Relaxed structures: YPt2Ge

One point defect at a time was put into YPt2Ge: Pt-on-Ge antisite; Ge-on-Y antisite; Pt vacancy. The perfect cell has 32 atoms. Its lattice was held, and the atoms relaxed.

A neutral Pt-on-Ge antisite in YPt2Ge (P63/mmc), 32-atom cell, relaxed in r2SCAN:
{"group": "P-3m1", "cell": {"a": 8.687, "c": 9.116}, "sites": [["Ge", "1b", 0, 0, 0.5], ["Ge", "3e", 0, 0.5, 0], ["Ge", "3f", 0, 0.5, 0.5], ["Pt", "1a", 0, 0, 0], ["Pt", "2d", "1/3", "2/3", 0.0885], ["Pt", "2d", "1/3", "2/3", 0.4124], ["Pt", "6i", 0.1675, 0.3351, 0.5797], ["Pt", "6i", 0.1728, 0.3455, 0.9213], ["Y", "2d", "1/3", "2/3", 0.7467], ["Y", "6i", 0.162, 0.3241, 0.247]]}

A neutral Pt-on-Ge antisite in YPt2Ge (P63/mmc), 32-atom cell, relaxed in PBEsol:
{"group": "P-3m1", "cell": {"a": 8.655, "c": 8.991}, "sites": [["Ge", "1b", 0, 0, 0.5], ["Ge", "3e", 0, 0.5, 0], ["Ge", "3f", 0, 0.5, 0.5], ["Pt", "1a", 0, 0, 0], ["Pt", "2d", "1/3", "2/3", 0.088], ["Pt", "2d", "1/3", "2/3", 0.412], ["Pt", "6i", 0.1674, 0.3348, 0.5809], ["Pt", "6i", 0.1723, 0.3447, 0.92], ["Y", "2d", "1/3", "2/3", 0.7468], ["Y", "6i", 0.1621, 0.3243, 0.247]]}

A neutral Ge-on-Y antisite in YPt2Ge (P63/mmc), 32-atom cell, relaxed in r2SCAN:
{"group": "P-6m2", "cell": {"a": 8.687, "c": 9.116}, "sites": [["Ge", "1e", "2/3", "1/3", 0], ["Ge", "2g", 0, 0, 0.2456], ["Ge", "6n", 0.003, 0.5015, 0.2566], ["Pt", "2h", "1/3", "2/3", 0.1659], ["Pt", "2i", "2/3", "1/3", 0.3403], ["Pt", "6n", 0.1662, 0.3325, 0.3295], ["Pt", "6n", 0.3498, 0.1749, 0.1609], ["Y", "1d", "1/3", "2/3", 0.5], ["Y", "3j", 0.1658, 0.3315, 0], ["Y", "3k", 0.3306, 0.1653, 0.5]]}

A neutral Ge-on-Y antisite in YPt2Ge (P63/mmc), 32-atom cell, relaxed in PBEsol:
{"group": "P-6m2", "cell": {"a": 8.655, "c": 8.991}, "sites": [["Ge", "1e", "2/3", "1/3", 0], ["Ge", "2g", 0, 0, 0.2431], ["Ge", "6n", 0.0023, 0.5012, 0.2558], ["Pt", "2h", "1/3", "2/3", 0.1652], ["Pt", "2i", "2/3", "1/3", 0.3386], ["Pt", "6n", 0.1663, 0.3327, 0.3313], ["Pt", "6n", 0.3464, 0.1732, 0.1619], ["Y", "1d", "1/3", "2/3", 0.5], ["Y", "3j", 0.166, 0.3319, 0], ["Y", "3k", 0.3313, 0.1657, 0.5]]}

A neutral Pt vacancy in YPt2Ge (P63/mmc), 32-atom cell, relaxed in r2SCAN:
{"group": "P3m1", "cell": {"a": 8.687, "c": 9.116}, "sites": [["Ge", "1b", "1/3", "2/3", 0.0014], ["Ge", "1b", "1/3", "2/3", 0.5138], ["Ge", "3d", 0.3328, 0.1664, 0.9983], ["Ge", "3d", 0.3383, 0.1691, 0.4861], ["Pt", "1a", 0, 0, 0.9247], ["Pt", "1c", "2/3", "1/3", 0.0795], ["Pt", "1c", "2/3", "1/3", 0.4191], ["Pt", "3d", 0.0008, 0.5004, 0.584], ["Pt", "3d", 0.0019, 0.5009, 0.9148], ["Pt", "3d", 0.1648, 0.3296, 0.4225], ["Pt", "3d", 0.167, 0.334, 0.0828], ["Y", "1a", 0, 0, 0.2639], ["Y", "1c", "2/3", "1/3", 0.7494], ["Y", "3d", 0.0027, 0.5013, 0.2491], ["Y", "3d", 0.1615, 0.3231, 0.7505]]}

A neutral Pt vacancy in YPt2Ge (P63/mmc), 32-atom cell, relaxed in PBEsol:
{"group": "P3m1", "cell": {"a": 8.655, "c": 8.991}, "sites": [["Ge", "1b", "1/3", "2/3", 0.0011], ["Ge", "1b", "1/3", "2/3", 0.513], ["Ge", "3d", 0.3338, 0.1669, 0.9986], ["Ge", "3d", 0.3371, 0.1686, 0.487], ["Pt", "1a", 0, 0, 0.927], ["Pt", "1c", "2/3", "1/3", 0.0811], ["Pt", "1c", "2/3", "1/3", 0.4183], ["Pt", "3d", 0.0006, 0.5003, 0.5848], ["Pt", "3d", 0.0023, 0.5012, 0.9139], ["Pt", "3d", 0.1656, 0.3313, 0.4206], ["Pt", "3d", 0.1668, 0.3336, 0.0837], ["Y", "1a", 0, 0, 0.2646], ["Y", "1c", "2/3", "1/3", 0.7492], ["Y", "3d", 0.0026, 0.5013, 0.249], ["Y", "3d", 0.1608, 0.3215, 0.7498]]}
